Relaxed structures: 6H SiC(0001)B on R-3 ScCl3(0001)

4 cells of SiC(0001)B on 1 of ScCl3(0001), with [2-1-10] along [1-210]; the film is strained by +3.2% and +3.2% in the plane and −0.6% along its normal. The learned potential PET-MAD placed the film on the substrate, for up to three pairs of terminations. DFT then relaxed up to 6 Å on each side of the interface, with the rest of the substrate held and the rest of the film rigid, and the same atoms of each slab alone.

The interface (36 C, 24 Cl, 8 Sc and 36 Si atoms), relaxed in r2SCAN+rVV10:
104
Lattice="6.3481 0 0 -3.174 5.4976 0 0 0 57.6" pbc="T T F"
Cl 4.307 0.133 6.766
Cl 1.132 1.699 6.766
Cl 4.08 3.667 6.767
Sc 6.345 0.001 8.184
Sc 3.17 1.834 8.184
Cl 2.043 0.128 9.595
Cl 5.213 1.708 9.598
Cl 2.257 3.662 9.596
Cl 0.92 1.835 12.666
Cl -2.046 3.783 12.666
Cl 1.125 5.378 12.666
Sc 0 0 14.079
Sc 0 3.665 14.08
Cl -0.92 1.831 15.494
Cl 2.049 3.785 15.494
Cl -1.129 5.379 15.494
Cl 4.094 0.002 18.535
Cl 1.128 1.951 18.535
Cl 4.299 3.545 18.535
Sc 3.174 1.833 19.95
Sc 0 3.665 19.949
Cl -1.125 1.953 21.363
Cl 2.046 3.547 21.363
Cl -0.92 5.496 21.363
Cl -2.064 3.763 24.394
Cl 1.119 5.399 24.406
Cl 0.895 1.831 24.461
Sc -0.007 3.729 25.812
Sc 3.189 5.44 25.82
Cl -1.045 1.833 27.21
Cl 2.001 3.793 27.259
Cl -1.179 5.343 27.279
Si -0.985 1.915 29.765
C 5.363 0.215 30.602
C 0.487 2.769 30.6
C 3.889 2.769 30.6
C 2.188 0.086 30.744
Si 2.188 3.75 30.972
Si 0.696 0.946 31.305
Si 3.68 0.947 31.305
Si -0.986 3.86 31.304
C 2.188 3.75 32.997
C 0.593 1.006 33.175
C 3.782 1.006 33.174
C -0.987 3.742 33.174
Si 2.188 1.926 33.73
Si -2.581 4.663 33.73
Si 0.607 4.663 33.73
Si -0.987 1.918 33.759
C -0.987 1.919 35.642
C 2.187 1.919 35.642
C -2.574 4.667 35.642
C 0.6 4.667 35.642
Si 0.6 1.002 36.244
Si 3.774 1.002 36.244
Si -0.987 3.751 36.244
Si 2.187 3.751 36.244
C 0.6 1.002 38.134
C 3.774 1.002 38.134
C -0.987 3.751 38.134
C 2.187 3.751 38.134
Si 2.187 0.086 38.741
Si 5.361 0.086 38.741
Si 0.6 2.835 38.741
Si 3.774 2.835 38.741
C 2.188 0.086 40.63
C 5.362 0.086 40.63
C 0.601 2.835 40.63
C 3.775 2.835 40.63
Si -0.986 1.918 41.242
Si 2.188 1.918 41.242
Si -2.573 4.667 41.242
Si 0.601 4.667 41.242
C -0.986 1.918 43.136
C 2.188 1.918 43.136
C -2.573 4.667 43.136
C 0.601 4.667 43.136
Si 2.188 0.086 43.739
Si 5.362 0.086 43.739
Si 0.601 2.835 43.739
Si 3.775 2.835 43.739
C 2.188 0.086 45.629
C 5.362 0.086 45.629
C 0.601 2.835 45.629
C 3.775 2.835 45.629
Si 0.6 1.002 46.236
Si 3.774 1.002 46.236
Si -0.987 3.751 46.236
Si 2.187 3.751 46.236
C 0.603 1.006 48.136
C 3.773 1.004 48.136
C 2.188 3.749 48.136
C -0.988 3.753 48.121
Si 2.188 1.92 48.653
Si -0.986 1.956 48.768
Si -2.543 4.651 48.769
Si 0.57 4.65 48.767
C -0.988 1.85 50.618
C 2.186 1.92 50.639
C -2.633 4.704 50.619
C 0.663 4.705 50.615
Si 0.541 0.971 50.818
Si 3.832 0.971 50.818
Si 2.188 3.821 50.82

The strained slab of 6H SiC(0001)B alone (36 C and 36 Si atoms), relaxed in r2SCAN+rVV10:
72
Lattice="6.3481 0 0 -3.174 5.4976 0 0 0 34.56" pbc="T T F"
Si -2.579 4.663 6.751
C 2.075 0.021 7.618
C 5.462 0.021 7.618
C 3.769 2.953 7.618
C 0.595 2.831 7.73
Si 3.769 0.998 7.98
Si 0.595 1.116 8.294
Si -0.891 3.688 8.294
Si 2.08 3.688 8.294
C 3.769 0.998 9.998
C 0.595 0.987 10.166
C -1.002 3.752 10.166
C 2.191 3.752 10.166
Si -1 1.91 10.726
Si 2.19 1.91 10.726
Si 0.595 4.672 10.726
Si -2.579 4.663 10.753
C -0.992 1.914 12.635
C 2.182 1.914 12.635
C -2.579 4.663 12.635
C 0.595 4.663 12.635
Si 0.594 0.998 13.237
Si 3.769 0.998 13.237
Si -0.993 3.747 13.237
Si 2.182 3.747 13.237
C 0.595 0.998 15.128
C 3.769 0.998 15.128
C -0.992 3.747 15.128
C 2.182 3.747 15.128
Si 2.182 0.082 15.734
Si 5.356 0.082 15.734
Si 0.595 2.831 15.734
Si 3.769 2.831 15.734
C 2.182 0.082 17.623
C 5.356 0.082 17.623
C 0.595 2.83 17.623
C 3.769 2.83 17.623
Si -0.992 1.914 18.235
Si 2.182 1.914 18.235
Si -2.579 4.663 18.235
Si 0.595 4.663 18.235
C -0.992 1.914 20.13
C 2.182 1.914 20.13
C -2.579 4.663 20.13
C 0.595 4.663 20.13
Si 2.182 0.082 20.732
Si 5.356 0.082 20.732
Si 0.595 2.831 20.732
Si 3.769 2.831 20.732
C 2.182 0.082 22.623
C 5.356 0.082 22.623
C 0.595 2.831 22.623
C 3.769 2.831 22.623
Si 0.595 0.998 23.229
Si 3.769 0.998 23.229
Si -0.992 3.747 23.229
Si 2.182 3.747 23.229
C 0.598 1.002 25.13
C 3.767 1 25.13
C -0.993 3.749 25.114
C 2.182 3.745 25.129
Si 2.183 1.916 25.647
Si -0.992 1.952 25.762
Si -2.548 4.647 25.762
Si 0.565 4.646 25.761
C -0.993 1.846 27.612
C 2.181 1.915 27.633
C -2.639 4.7 27.613
C 0.657 4.701 27.609
Si 0.536 0.967 27.811
Si 3.826 0.966 27.811
Si 2.183 3.817 27.813

The interface (36 C, 24 Cl, 8 Sc and 36 Si atoms), relaxed in r2SCAN+rVV10:
104
Lattice="6.3481 0 0 -3.174 5.4976 0 0 0 57.6" pbc="T T F"
Cl 4.307 0.133 6.731
Cl 1.132 1.699 6.731
Cl 4.08 3.667 6.732
Sc 6.345 0.001 8.149
Sc 3.17 1.834 8.149
Cl 2.043 0.128 9.56
Cl 5.213 1.708 9.563
Cl 2.257 3.662 9.561
Cl 0.92 1.835 12.631
Cl -2.046 3.783 12.631
Cl 1.125 5.378 12.631
Sc 0 0 14.044
Sc 0 3.665 14.046
Cl -0.92 1.831 15.459
Cl 2.049 3.785 15.459
Cl -1.129 5.379 15.459
Cl 4.094 0.002 18.5
Cl 1.128 1.951 18.5
Cl 4.299 3.545 18.5
Sc 3.174 1.833 19.915
Sc 0 3.665 19.914
Cl -1.125 1.953 21.328
Cl 2.046 3.547 21.328
Cl -0.92 5.496 21.328
Cl 0.925 1.843 24.42
Cl -2.037 3.772 24.358
Cl 1.147 5.415 24.37
Sc 0.023 3.74 25.772
Sc -3.129 5.454 25.782
Cl -1.001 1.847 27.178
Cl 2.031 3.806 27.219
Cl -1.149 5.354 27.242
Si -0.814 1.933 29.733
C 5.537 0.233 30.564
C 0.661 2.787 30.562
C 4.063 2.788 30.564
C 2.363 0.104 30.704
Si 2.363 3.769 30.943
Si 0.872 0.964 31.274
Si 3.853 0.964 31.276
Si -0.812 3.881 31.274
C 2.363 3.769 32.965
C 0.772 1.023 33.147
C 3.955 1.023 33.148
C -0.811 3.764 33.147
Si 2.363 0.104 33.72
Si 5.537 0.1 33.687
Si 0.78 2.855 33.687
Si 3.947 2.855 33.687
C 2.363 0.104 35.593
C 5.537 0.104 35.593
C 0.776 2.853 35.593
C 3.95 2.853 35.593
Si -0.811 1.937 36.199
Si 2.363 1.937 36.199
Si -2.398 4.685 36.199
Si 0.776 4.685 36.199
C -0.81 1.936 38.089
C 2.364 1.936 38.089
C -2.397 4.685 38.089
C 0.777 4.685 38.089
Si 0.777 1.02 38.7
Si 3.951 1.02 38.7
Si -0.81 3.769 38.7
Si 2.364 3.769 38.7
C 0.777 1.02 40.595
C 3.951 1.02 40.595
C -0.81 3.769 40.595
C 2.364 3.769 40.595
Si -0.811 1.937 41.197
Si 2.364 1.937 41.197
Si -2.398 4.685 41.197
Si 0.776 4.685 41.197
C -0.81 1.937 43.088
C 2.364 1.937 43.088
C -2.397 4.685 43.088
C 0.777 4.685 43.088
Si 2.363 0.104 43.694
Si 5.537 0.104 43.694
Si 0.776 2.853 43.694
Si 3.95 2.853 43.694
C 2.363 0.104 45.584
C 5.537 0.104 45.584
C 0.776 2.852 45.584
C 3.95 2.852 45.584
Si 0.776 1.02 46.195
Si 3.95 1.02 46.195
Si -0.811 3.769 46.195
Si 2.363 3.769 46.195
C 0.775 1.019 48.071
C 3.949 1.018 48.105
C -0.809 3.77 48.105
C 2.361 3.769 48.105
Si 3.95 2.852 48.624
Si 2.368 0.101 48.716
Si 5.533 0.101 48.715
Si 0.776 2.855 48.716
C 2.293 0.141 50.599
C 5.61 0.142 50.596
C 0.776 2.763 50.596
C 3.949 2.849 50.633
Si -0.765 1.905 50.853
Si 2.315 1.905 50.854
Si -2.397 4.739 50.854

The strained slab of 6H SiC(0001)B alone (36 C and 36 Si atoms), relaxed in r2SCAN+rVV10:
72
Lattice="6.3481 0 0 -3.174 5.4976 0 0 0 34.56" pbc="T T F"
Si -0.81 1.934 6.713
C 5.539 0.226 7.574
C 0.67 2.788 7.574
C 4.06 2.788 7.573
C 2.364 0.101 7.694
Si 2.365 3.766 7.943
Si 0.881 0.958 8.261
Si 3.848 0.958 8.26
Si -0.809 3.886 8.26
C 2.365 3.767 9.96
C 0.771 1.022 10.136
C 3.96 1.022 10.135
C -0.809 3.757 10.136
Si 2.365 0.101 10.705
Si 5.539 0.097 10.678
Si 0.782 2.852 10.678
Si 3.948 2.852 10.678
C 2.366 0.101 12.58
C 5.54 0.101 12.58
C 0.779 2.85 12.58
C 3.953 2.85 12.58
Si -0.809 1.933 13.186
Si 2.365 1.933 13.186
Si -2.396 4.682 13.186
Si 0.778 4.682 13.186
C -0.808 1.933 15.075
C 2.366 1.933 15.075
C -2.395 4.682 15.075
C 0.779 4.682 15.075
Si 0.779 1.017 15.687
Si 3.953 1.017 15.687
Si -0.808 3.766 15.687
Si 2.366 3.766 15.687
C 0.779 1.017 17.582
C 3.953 1.017 17.582
C -0.808 3.766 17.582
C 2.366 3.766 17.582
Si -0.808 1.933 18.184
Si 2.366 1.933 18.184
Si -2.395 4.682 18.184
Si 0.779 4.682 18.184
C -0.808 1.933 20.075
C 2.366 1.933 20.075
C -2.395 4.682 20.075
C 0.779 4.682 20.075
Si 2.366 0.101 20.681
Si 5.54 0.101 20.681
Si 0.779 2.85 20.681
Si 3.953 2.85 20.681
C 2.366 0.101 22.57
C 5.54 0.101 22.57
C 0.779 2.849 22.57
C 3.953 2.849 22.57
Si 0.778 1.017 23.182
Si 3.953 1.017 23.182
Si -0.809 3.766 23.182
Si 2.365 3.766 23.182
C 0.778 1.016 25.058
C 3.952 1.015 25.092
C -0.807 3.767 25.092
C 2.363 3.766 25.092
Si 3.953 2.849 25.611
Si 2.37 0.098 25.703
Si 5.535 0.098 25.702
Si 0.778 2.852 25.703
C 2.296 0.138 27.586
C 5.612 0.139 27.583
C 0.778 2.76 27.583
C 3.951 2.846 27.619
Si -0.762 1.902 27.84
Si 2.318 1.902 27.841
Si -2.395 4.736 27.841

The interface (36 C, 24 Cl, 8 Sc and 36 Si atoms), relaxed in r2SCAN+rVV10:
104
Lattice="6.3481 0 0 -3.174 5.4976 0 0 0 60.48" pbc="T T F"
Cl 4.307 0.133 7.837
Cl 1.132 1.699 7.837
Cl 4.08 3.667 7.838
Sc 6.345 0.001 9.254
Sc 3.17 1.834 9.255
Cl 2.043 0.128 10.666
Cl 5.213 1.708 10.669
Cl 2.257 3.662 10.667
Cl 0.92 1.835 13.737
Cl -2.046 3.783 13.737
Cl 1.125 5.378 13.737
Sc 0 0 15.15
Sc 0 3.665 15.151
Cl -0.92 1.831 16.564
Cl 2.049 3.785 16.564
Cl -1.129 5.379 16.564
Cl 4.094 0.002 19.606
Cl 1.128 1.951 19.606
Cl 4.299 3.545 19.606
Sc 3.174 1.833 21.02
Sc 0 3.665 21.019
Cl -1.125 1.953 22.434
Cl 2.046 3.547 22.434
Cl -0.92 5.496 22.434
Cl 4.343 0.2 25.508
Cl 1.152 1.772 25.518
Cl 4.119 3.724 25.515
Sc 0.03 0.057 26.929
Sc 3.199 1.892 26.928
Cl 2.085 0.159 28.306
Cl 2.27 3.722 28.321
Cl 5.237 1.75 28.383
C 2.216 1.988 31.328
C -2.512 4.797 31.327
C 0.596 4.796 31.323
Si 2.217 0.194 31.844
Si 0.881 3.09 31.827
Si 3.552 3.089 31.826
Si 2.215 5.403 31.827
C 5.391 0.218 33.718
C 0.612 2.935 33.719
C 3.821 2.935 33.717
C 2.216 0.197 33.769
Si -0.958 2.03 34.303
Si 2.217 2.005 34.31
Si -2.524 4.789 34.309
Si 0.609 4.79 34.31
C -0.956 2.032 36.207
C 2.218 2.039 36.216
C -2.549 4.778 36.215
C 0.637 4.778 36.216
Si 0.631 1.116 36.814
Si 3.805 1.116 36.814
Si -0.956 3.865 36.814
Si 2.218 3.865 36.814
C 0.632 1.116 38.703
C 3.806 1.116 38.703
C -0.955 3.865 38.703
C 2.219 3.865 38.703
Si 2.219 0.2 39.315
Si 5.393 0.2 39.315
Si 0.632 2.949 39.315
Si 3.806 2.949 39.315
C 2.219 0.2 41.209
C 5.393 0.2 41.209
C 0.632 2.949 41.209
C 3.806 2.949 41.209
Si 0.631 1.117 41.812
Si 3.805 1.117 41.812
Si -0.956 3.865 41.812
Si 2.218 3.865 41.812
C 0.631 1.117 43.702
C 3.806 1.117 43.702
C -0.956 3.865 43.702
C 2.219 3.865 43.702
Si -0.956 2.033 44.309
Si 2.218 2.033 44.309
Si -2.543 4.782 44.309
Si 0.631 4.782 44.309
C -0.956 2.032 46.198
C 2.218 2.032 46.198
C -2.543 4.781 46.198
C 0.631 4.781 46.198
Si 2.218 0.2 46.809
Si 5.392 0.2 46.809
Si 0.631 2.949 46.809
Si 3.805 2.949 46.809
C 5.391 0.181 48.707
C 0.65 2.959 48.707
C 3.79 2.96 48.707
C 2.218 0.201 48.756
Si -0.955 2.032 49.164
Si 2.22 2.041 49.333
Si -2.549 4.779 49.332
Si 0.637 4.779 49.335
C -0.957 2.035 50.948
C 2.217 2.052 51.315
C -2.558 4.775 51.315
C 0.645 4.775 51.319
Si 0.561 1.16 51.76
Si 3.875 1.162 51.762
Si -0.957 3.786 51.764
Si 2.218 3.868 51.98
C -0.954 2.033 52.633

The strained slab of 6H SiC(0001)B alone (36 C and 36 Si atoms), relaxed in r2SCAN+rVV10:
72
Lattice="6.3481 0 0 -3.174 5.4976 0 0 0 34.56" pbc="T T F"
C 2.223 2.002 6.614
C -2.504 4.811 6.612
C 0.602 4.811 6.612
Si 2.223 0.209 7.129
Si 0.892 3.107 7.115
Si 3.555 3.106 7.113
Si 2.223 5.411 7.114
C 5.398 0.232 9.004
C 0.618 2.947 9.004
C 3.83 2.947 9.003
C 2.224 0.209 9.055
Si -0.95 2.042 9.588
Si 2.224 2.018 9.591
Si -2.517 4.803 9.59
Si 0.616 4.803 9.591
C -0.95 2.042 11.491
C 2.224 2.049 11.497
C -2.543 4.787 11.496
C 0.643 4.787 11.496
Si 0.637 1.126 12.093
Si 3.811 1.126 12.093
Si -0.95 3.874 12.093
Si 2.224 3.874 12.093
C 0.638 1.125 13.982
C 3.812 1.125 13.982
C -0.949 3.874 13.982
C 2.225 3.874 13.982
Si 2.225 0.209 14.594
Si 5.399 0.209 14.594
Si 0.638 2.958 14.594
Si 3.812 2.958 14.594
C 2.225 0.209 16.488
C 5.399 0.209 16.488
C 0.638 2.958 16.488
C 3.812 2.958 16.488
Si 0.637 1.126 17.091
Si 3.812 1.126 17.091
Si -0.95 3.875 17.091
Si 2.225 3.875 17.091
C 0.638 1.126 18.981
C 3.812 1.126 18.981
C -0.949 3.874 18.981
C 2.225 3.874 18.981
Si -0.95 2.042 19.588
Si 2.224 2.042 19.588
Si -2.537 4.791 19.588
Si 0.637 4.791 19.588
C -0.95 2.041 21.477
C 2.224 2.041 21.477
C -2.537 4.79 21.477
C 0.637 4.79 21.477
Si 2.224 0.209 22.088
Si 5.398 0.209 22.088
Si 0.637 2.958 22.088
Si 3.811 2.958 22.088
C 2.224 0.21 24.035
C 5.397 0.19 23.986
C 0.656 2.968 23.986
C 3.796 2.969 23.986
Si -0.949 2.042 24.444
Si 2.226 2.05 24.612
Si -2.543 4.788 24.611
Si 0.643 4.788 24.614
C -0.95 2.044 26.227
C 2.223 2.061 26.594
C -2.552 4.784 26.594
C 0.651 4.784 26.599
Si 0.567 1.169 27.039
Si 3.881 1.171 27.041
Si -0.951 3.795 27.043
Si 2.224 3.877 27.259
C -0.948 2.042 27.912
